Relaxed structures from a DFT study of C on Ga's site at the As core of the 30° Shockley partial in GaAs (F-43m)

They can include metastable forms and reference structures, such as a clean host or a free molecule. Learned potentials proposed many of the starting structures, and made any amorphous part.

The defect in the dipole's cell (As288CGa287, charge +1), relaxed in r2SCAN:
576
Lattice="21.4436 -19.6645 0.9696 20.3312 19.6645 -0.8532 0 0 16.0337" pbc="T T T"
As 12.497 9.393 -0.355
Ga 28.724 10.225 -0.295
As 17.204 6.141 -0.174
As 24.154 6.123 -0.151
Ga 26.46 6.936 -0.208
As 19.495 9.4 -0.162
As 26.428 9.39 -0.214
Ga 14.831 10.208 -0.229
Ga 21.813 10.213 -0.16
As 14.857 12.67 -0.205
Ga 24.125 13.485 -0.161
As 21.916 2.852 -0.065
Ga 17.299 3.7 -0.098
Ga 24.222 3.67 -0.095
Ga 19.526 6.95 -0.147
As 21.814 12.668 -0.128
Ga 17.189 13.485 -0.133
As 24.155 15.942 -0.091
As 17.256 15.941 -0.05
Ga 19.587 16.777 -0.026
Ga 22.024 0.401 0.052
As 17.559 -3.683 0.218
Ga 12.946 -2.867 0.228
Ga 26.861 -2.862 0.24
As 29.296 -6.946 0.406
As 10.751 -3.891 0.437
As 31.644 -3.591 0.396
Ga 10.73 -6.309 0.451
Ga 31.624 -6.073 0.499
As 8.394 -7.001 0.584
Ga 6.118 -2.886 0.7
As 6.237 -0.412 0.777
Ga 34.001 -2.81 0.861
Ga 3.964 0.439 0.921
As 41.232 -0.423 1.091
Ga 38.939 0.414 1.157
As 4.234 2.883 1.197
As 34.164 -0.367 1.277
Ga 6.585 3.693 1.27
As 6.642 6.145 1.367
Ga 34.489 3.746 1.504
As 34.525 6.189 1.533
As 9.627 -0.588 1.648
Ga 8.998 6.892 1.55
Ga 11.331 10.245 1.622
As 11.448 2.837 1.742
As 32.19 2.993 1.673
As 13.7 6.143 1.738
Ga 29.909 6.996 1.668
As 29.89 9.439 1.687
Ga 13.764 3.697 1.836
Ga 27.681 3.676 1.85
As 27.623 6.134 1.788
Ga 16.03 6.955 1.817
As 16.007 9.408 1.79
As 22.965 9.392 1.841
Ga 18.334 10.219 1.84
Ga 25.275 10.206 1.799
As 25.27 12.661 1.826
As 18.439 2.861 1.928
As 25.383 2.853 1.913
Ga 20.754 3.672 1.93
As 20.682 6.124 1.866
Ga 22.996 6.938 1.854
As 18.347 12.673 1.873
Ga 20.667 13.492 1.888
Ga 23.039 16.779 1.944
As 30.041 -0.413 1.956
Ga 11.775 0.432 2.032
Ga 25.517 0.4 2.013
As 20.722 15.948 1.968
As 16.198 -0.409 2.078
As 23.212 -0.421 2.055
Ga 18.527 0.412 2.05
As 18.732 -16.786 2.207
Ga 21.043 -15.955 2.174
As 21.037 -3.683 2.196
Ga 16.39 -2.859 2.209
Ga 23.352 -2.871 2.196
As 21.104 -13.5 2.251
Ga 16.495 -12.665 2.312
Ga 23.423 -12.682 2.262
As 16.498 -10.213 2.338
As 23.447 -10.226 2.292
Ga 18.807 -9.402 2.292
Ga 25.772 -9.414 2.335
As 25.765 -6.958 2.31
As 18.784 -6.948 2.278
Ga 14.136 -6.122 2.333
Ga 21.098 -6.136 2.261
As 28.052 -3.685 2.288
As 14.082 -3.646 2.274
Ga 30.373 -2.826 2.323
Ga 28.094 -6.141 2.382
Ga 9.562 -2.976 2.358
Ga 32.17 0.651 2.375
As 30.459 -10.287 2.481
Ga 11.874 -9.436 2.459
As 11.855 -6.986 2.483
As 32.796 -6.942 2.538
Ga 7.24 -6.19 2.603
As 7.264 -3.739 2.65
Ga 7.534 0.432 2.703
Ga 35.138 -6.154 2.758
As 35.193 -3.695 2.841
Ga 37.55 -2.891 2.933
As 2.879 -0.421 2.938
Ga 0.58 0.42 3.015
As 37.794 -0.437 3.141
Ga 35.51 0.365 3.241
As 7.81 2.836 3.259
As 35.619 2.856 3.457
As 10.172 6.076 3.612
Ga 33.377 6.992 3.556
Ga 10.171 3.6 3.655
Ga 31.084 3.845 3.687
As 31.049 6.262 3.676
Ga 12.5 6.938 3.716
As 12.499 9.408 3.658
Ga 28.736 10.225 3.711
As 28.841 2.858 3.841
As 17.196 6.132 3.837
Ga 26.466 6.947 3.797
As 19.495 9.397 3.846
As 26.432 9.4 3.793
Ga 14.832 10.224 3.782
Ga 21.812 10.213 3.849
As 14.851 12.685 3.808
Ga 24.134 13.49 3.849
As 14.936 2.864 3.874
As 21.917 2.853 3.943
Ga 17.261 3.682 3.912
Ga 24.222 3.668 3.912
As 24.16 6.123 3.855
Ga 19.52 6.944 3.864
As 21.821 12.67 3.88
Ga 17.184 13.491 3.88
As 24.19 15.95 3.918
Ga 22.035 0.402 4.039
Ga 28.911 0.376 3.981
As 17.241 15.946 3.97
Ga 19.569 16.778 3.986
As 19.725 -0.413 4.055
As 26.623 -0.427 4.061
Ga 15.048 0.421 4.094
As 22.193 -16.782 4.167
Ga 17.578 -15.959 4.229
Ga 24.519 -15.953 4.178
As 17.557 -3.677 4.215
As 24.526 -3.692 4.225
Ga 19.864 -2.863 4.185
As 12.728 -0.418 4.187
As 17.636 -13.498 4.3
As 24.588 -13.499 4.266
Ga 19.946 -12.679 4.264
Ga 26.918 -12.683 4.332
As 19.961 -10.222 4.294
Ga 15.339 -9.391 4.345
Ga 22.278 -9.408 4.292
As 22.26 -6.953 4.275
As 15.309 -6.933 4.331
Ga 17.619 -6.131 4.278
Ga 24.583 -6.145 4.299
Ga 12.933 -2.864 4.298
Ga 26.848 -2.872 4.257
As 13.046 -10.234 4.43
As 26.952 -10.225 4.352
As 29.303 -6.947 4.409
As 31.662 -3.589 4.401
Ga 29.291 -9.423 4.458
Ga 10.662 -6.125 4.471
Ga 31.632 -6.072 4.503
As 10.629 -3.636 4.468
As 8.382 -6.987 4.593
Ga 6.176 -2.894 4.705
As 6.448 -0.433 4.781
Ga 34.043 -2.848 4.853
Ga 4.111 0.418 4.917
Ga 32.257 0.648 4.86
As 41.171 -0.422 5.109
Ga 38.877 0.416 5.191
As 4.254 2.873 5.198
As 34.382 -0.433 5.272
Ga 6.595 3.681 5.258
As 6.649 6.14 5.367
Ga 34.512 3.753 5.481
As 34.533 6.195 5.539
As 32.229 2.974 5.636
Ga 8.985 6.935 5.571
Ga 11.332 10.257 5.634
As 11.393 2.79 5.748
Ga 29.902 7.004 5.706
As 29.887 9.443 5.707
Ga 13.728 3.661 5.841
Ga 27.671 3.679 5.828
As 13.682 6.119 5.75
As 27.616 6.136 5.796
Ga 16.015 6.942 5.824
As 16.001 9.398 5.796
As 22.961 9.386 5.849
Ga 18.329 10.211 5.847
Ga 25.27 10.196 5.809
As 25.257 12.647 5.842
As 30.243 -0.356 5.948
As 18.437 2.86 5.931
As 25.374 2.852 5.922
Ga 20.75 3.673 5.935
As 20.683 6.124 5.874
Ga 22.996 6.934 5.859
As 18.346 12.666 5.878
Ga 20.666 13.488 5.892
Ga 23.035 16.782 5.939
Ga 25.468 0.397 6.048
As 20.721 15.944 5.967
As 16.279 -0.414 6.076
As 23.169 -0.423 6.076
Ga 18.577 0.411 6.051
As 18.72 -16.785 6.216
Ga 21.035 -15.954 6.182
As 21.024 -3.681 6.207
Ga 16.399 -2.865 6.215
Ga 23.34 -2.872 6.207
As 21.102 -13.498 6.258
Ga 16.498 -12.652 6.316
Ga 23.422 -12.676 6.268
As 16.492 -10.195 6.347
As 23.45 -10.221 6.298
Ga 18.804 -9.395 6.302
Ga 25.777 -9.408 6.345
As 25.775 -6.95 6.317
As 18.774 -6.941 6.289
Ga 14.149 -6.144 6.347
Ga 21.089 -6.134 6.271
As 14.104 -3.687 6.292
As 28.077 -3.669 6.291
Ga 30.403 -2.79 6.321
Ga 11.627 0.395 6.311
Ga 11.871 -9.439 6.431
As 11.857 -6.993 6.42
Ga 28.108 -6.134 6.388
As 30.455 -10.26 6.499
As 32.793 -6.934 6.551
Ga 7.226 -6.213 6.622
Ga 9.52 -3 6.604
As 7.226 -3.772 6.699
Ga 35.134 -6.147 6.779
As 35.18 -3.688 6.878
As 2.879 -0.416 6.891
Ga 7.355 0.437 6.926
Ga 37.532 -2.876 6.955
Ga 0.587 0.422 6.978
As 37.717 -0.417 7.194
As 9.517 -0.612 7.263
Ga 35.418 0.442 7.33
As 7.756 2.853 7.286
As 35.602 2.902 7.477
Ga 10.134 3.61 7.648
As 10.157 6.081 7.622
Ga 33.371 6.993 7.561
Ga 31.086 3.726 7.673
As 31.069 6.181 7.673
Ga 12.491 6.936 7.723
As 12.497 9.406 7.667
Ga 28.72 10.22 7.724
As 28.814 2.882 7.838
As 17.197 6.135 7.843
Ga 26.457 6.932 7.81
As 26.425 9.384 7.803
Ga 14.832 10.216 7.79
As 14.858 12.676 7.814
Ga 28.997 0.436 7.91
As 14.946 2.855 7.876
Ga 17.261 3.687 7.912
Ga 24.218 3.666 7.922
As 24.15 6.119 7.866
Ga 19.519 6.943 7.871
As 19.49 9.394 7.856
Ga 21.806 10.206 7.858
As 21.805 12.661 7.891
Ga 17.191 13.489 7.885
Ga 24.113 13.474 7.858
As 24.135 15.929 7.93
As 26.694 -0.415 8.031
As 21.91 2.85 7.952
As 17.256 15.944 7.968
Ga 19.587 16.779 7.992
As 19.696 -0.413 8.098
Ga 15.197 0.418 8.098
Ga 22.009 0.398 8.071
As 22.194 -16.783 8.168
Ga 17.58 -15.955 8.242
Ga 24.52 -15.953 8.177
As 17.544 -3.674 8.237
As 24.536 -3.685 8.226
Ga 19.854 -2.863 8.202
As 17.636 -13.494 8.305
As 24.587 -13.499 8.267
Ga 19.947 -12.678 8.271
Ga 26.92 -12.694 8.334
As 19.964 -10.221 8.298
Ga 22.281 -9.407 8.298
As 22.266 -6.951 8.278
Ga 17.608 -6.129 8.294
Ga 24.589 -6.14 8.303
Ga 12.976 -2.902 8.322
Ga 26.859 -2.864 8.254
As 12.949 -0.442 8.252
As 13.025 -10.218 8.435
As 26.952 -10.233 8.362
Ga 15.327 -9.39 8.365
As 15.294 -6.927 8.365
As 29.298 -6.948 8.427
As 31.645 -3.592 8.415
Ga 29.287 -9.424 8.481
Ga 10.723 -6.309 8.473
Ga 31.626 -6.074 8.519
As 10.754 -3.899 8.469
As 8.388 -7.01 8.601
Ga 6.094 -2.905 8.717
As 6.129 -0.431 8.843
Ga 34.003 -2.81 8.878
Ga 3.895 0.443 8.965
As 41.234 -0.422 9.107
Ga 38.941 0.413 9.172
As 4.215 2.883 9.217
As 34.167 -0.367 9.292
Ga 6.569 3.689 9.272
As 6.633 6.14 9.391
Ga 34.49 3.746 9.518
As 34.525 6.189 9.547
Ga 8.983 6.895 9.601
Ga 11.33 10.241 9.649
As 11.427 2.803 9.727
As 32.191 2.993 9.689
Ga 29.908 6.993 9.685
As 29.89 9.435 9.705
As 9.556 -0.633 9.791
Ga 13.742 3.676 9.837
As 13.688 6.127 9.755
As 27.622 6.132 9.805
Ga 16.018 6.945 9.831
As 16.001 9.399 9.808
Ga 25.269 10.197 9.816
As 25.26 12.649 9.844
As 18.429 2.857 9.938
As 25.383 2.852 9.928
Ga 20.747 3.67 9.944
Ga 27.681 3.675 9.866
As 20.678 6.121 9.884
Ga 22.993 6.933 9.871
As 22.96 9.386 9.858
Ga 18.328 10.213 9.858
As 18.342 12.668 9.892
Ga 20.662 13.487 9.907
As 30.041 -0.412 9.97
Ga 25.519 0.398 10.025
As 20.714 15.943 9.989
Ga 23.029 16.775 9.966
As 23.215 -0.422 10.065
Ga 18.546 0.412 10.112
As 18.731 -16.786 10.221
Ga 21.042 -15.955 10.189
As 21.038 -3.685 10.209
Ga 16.396 -2.857 10.248
Ga 23.353 -2.872 10.211
As 16.224 -0.408 10.178
Ga 11.7 0.411 10.215
As 21.104 -13.5 10.265
Ga 16.495 -12.665 10.324
Ga 23.423 -12.682 10.277
As 16.497 -10.212 10.348
As 23.446 -10.226 10.306
Ga 18.807 -9.403 10.306
As 25.765 -6.958 10.325
As 18.784 -6.949 10.29
Ga 21.098 -6.138 10.275
As 28.051 -3.684 10.303
Ga 30.373 -2.825 10.339
Ga 25.771 -9.414 10.351
Ga 14.137 -6.119 10.391
Ga 28.093 -6.141 10.4
As 14.086 -3.641 10.37
Ga 9.542 -3.027 10.393
Ga 32.171 0.651 10.39
As 30.455 -10.285 10.521
Ga 11.877 -9.45 10.473
As 11.862 -7.006 10.493
As 32.795 -6.946 10.56
Ga 7.229 -6.209 10.619
As 7.242 -3.763 10.67
Ga 7.464 0.401 10.735
Ga 35.136 -6.155 10.778
As 35.193 -3.697 10.86
Ga 37.549 -2.891 10.952
As 2.843 -0.425 10.982
Ga 0.554 0.421 11.048
As 37.795 -0.437 11.159
Ga 35.511 0.365 11.258
As 7.771 2.805 11.271
As 35.618 2.856 11.474
Ga 33.379 6.985 11.573
Ga 10.141 3.488 11.653
Ga 31.085 3.843 11.704
As 10.171 6 11.66
As 31.05 6.259 11.693
Ga 12.488 6.899 11.741
As 12.492 9.38 11.681
Ga 28.733 10.217 11.73
Ga 26.466 6.944 11.815
As 26.431 9.397 11.81
Ga 14.823 10.208 11.802
As 14.846 12.672 11.827
As 14.924 2.854 11.886
As 28.842 2.858 11.858
Ga 17.263 3.67 11.926
Ga 24.224 3.669 11.927
As 17.187 6.12 11.852
As 24.16 6.123 11.871
Ga 19.514 6.937 11.882
As 19.49 9.391 11.863
Ga 21.809 10.209 11.867
As 21.82 12.666 11.898
Ga 17.178 13.484 11.899
Ga 24.134 13.486 11.867
As 24.188 15.946 11.938
Ga 28.913 0.376 11.996
As 21.92 2.853 11.955
As 17.236 15.941 11.989
Ga 19.563 16.774 12.007
As 19.767 -0.419 12.083
As 26.625 -0.426 12.075
Ga 22.064 0.403 12.061
As 22.185 -16.782 12.188
Ga 17.578 -15.961 12.245
Ga 24.51 -15.95 12.199
As 17.576 -3.689 12.236
As 24.528 -3.693 12.239
Ga 19.88 -2.87 12.206
Ga 15.011 0.43 12.184
As 17.636 -13.501 12.312
As 24.58 -13.496 12.286
Ga 19.946 -12.681 12.279
As 19.961 -10.224 12.308
Ga 22.278 -9.41 12.307
As 22.262 -6.955 12.289
Ga 17.63 -6.142 12.298
Ga 24.584 -6.146 12.314
Ga 26.849 -2.87 12.272
Ga 26.909 -12.682 12.351
As 13.049 -10.243 12.447
As 26.948 -10.223 12.371
Ga 15.345 -9.409 12.365
As 15.324 -6.956 12.357
As 29.3 -6.943 12.431
As 31.66 -3.589 12.418
Ga 12.902 -2.852 12.4
Ga 29.286 -9.418 12.487
Ga 10.671 -6.184 12.483
Ga 31.63 -6.072 12.522
As 10.639 -3.71 12.464
As 12.571 -0.357 12.529
As 8.379 -6.997 12.61
Ga 6.173 -2.902 12.724
As 6.431 -0.44 12.814
Ga 34.042 -2.848 12.871
Ga 4.097 0.419 12.948
Ga 32.257 0.646 12.875
As 41.159 -0.424 13.14
Ga 38.869 0.416 13.216
As 4.249 2.874 13.218
As 34.382 -0.434 13.289
Ga 6.589 3.688 13.269
As 6.644 6.142 13.384
Ga 34.512 3.751 13.499
As 34.534 6.192 13.558
Ga 8.989 6.91 13.593
As 32.229 2.972 13.653
Ga 29.903 7 13.723
As 29.888 9.439 13.725
Ga 11.329 10.247 13.65
Ga 27.672 3.679 13.845
As 13.647 6.039 13.771
As 27.617 6.136 13.814
Ga 15.991 6.899 13.84
As 15.986 9.366 13.813
Ga 25.281 10.21 13.826
As 11.451 2.411 13.884
As 18.449 2.862 13.944
As 25.376 2.852 13.938
Ga 13.732 3.553 13.89
Ga 20.762 3.676 13.949
As 20.689 6.128 13.889
Ga 23.003 6.941 13.875
As 22.97 9.395 13.866
Ga 18.318 10.194 13.864
As 18.34 12.654 13.895
As 25.278 12.668 13.858
Ga 20.662 13.481 13.91
As 30.243 -0.355 13.965
As 20.72 15.939 13.985
Ga 23.036 16.779 13.957
As 16.323 -0.425 14.08
As 23.187 -0.424 14.097
Ga 18.615 0.416 14.061
Ga 25.481 0.398 14.067
As 18.717 -16.784 14.236
Ga 21.032 -15.953 14.203
As 21.038 -3.687 14.226
Ga 16.42 -2.879 14.231
Ga 23.351 -2.874 14.225
As 21.098 -13.498 14.277
Ga 16.501 -12.663 14.333
Ga 23.417 -12.675 14.289
As 23.447 -10.22 14.316
Ga 18.809 -9.404 14.319
As 18.785 -6.95 14.307
As 25.773 -6.949 14.334
Ga 21.098 -6.14 14.289
As 14.13 -3.719 14.315
As 28.075 -3.665 14.309
Ga 30.402 -2.788 14.337
As 16.499 -10.211 14.364
Ga 25.773 -9.406 14.363
As 11.866 -7.013 14.442
Ga 14.161 -6.177 14.367
Ga 28.105 -6.127 14.406
C 11.638 0.34 14.357
As 30.455 -10.277 14.517
Ga 11.877 -9.455 14.452
As 32.791 -6.941 14.568
Ga 7.252 -6.181 14.639
Ga 9.595 -2.994 14.561
As 7.271 -3.721 14.715
Ga 35.131 -6.151 14.796
As 35.177 -3.692 14.895
As 2.88 -0.418 14.917
Ga 7.463 0.489 14.876
Ga 37.528 -2.879 14.973
As 9.774 -0.522 15.048
Ga 0.587 0.424 15.003
As 37.711 -0.418 15.216
Ga 35.413 0.442 15.349
As 7.782 2.886 15.298
As 35.601 2.901 15.496
As 10.183 6.015 15.611
Ga 33.371 6.991 15.582
Ga 10.189 3.515 15.688
Ga 31.086 3.724 15.69
As 31.069 6.179 15.691
Ga 12.493 6.921 15.737
As 12.844 -0.328 15.947
Ga 28.999 0.436 15.93
As 14.986 2.879 15.913
As 28.814 2.881 15.856
Ga 15.176 0.452 16.02
As 19.718 -0.416 16.106
As 26.697 -0.413 16.053
As 22.196 -16.781 16.187
Ga 24.522 -15.952 16.199
As 24.538 -3.685 16.247
Ga 19.866 -2.867 16.216
Ga 17.579 -15.956 16.262
As 17.636 -13.497 16.326
As 24.585 -13.499 16.286
Ga 19.946 -12.679 16.292
As 19.965 -10.223 16.319
Ga 22.281 -9.407 16.318
As 22.269 -6.952 16.299
Ga 17.618 -6.139 16.309
Ga 24.59 -6.14 16.322
Ga 26.917 -12.693 16.353
As 26.95 -10.231 16.377
Ga 15.334 -9.411 16.379
As 15.31 -6.955 16.374
As 13.027 -10.222 16.46
Ga 29.286 -9.422 16.491
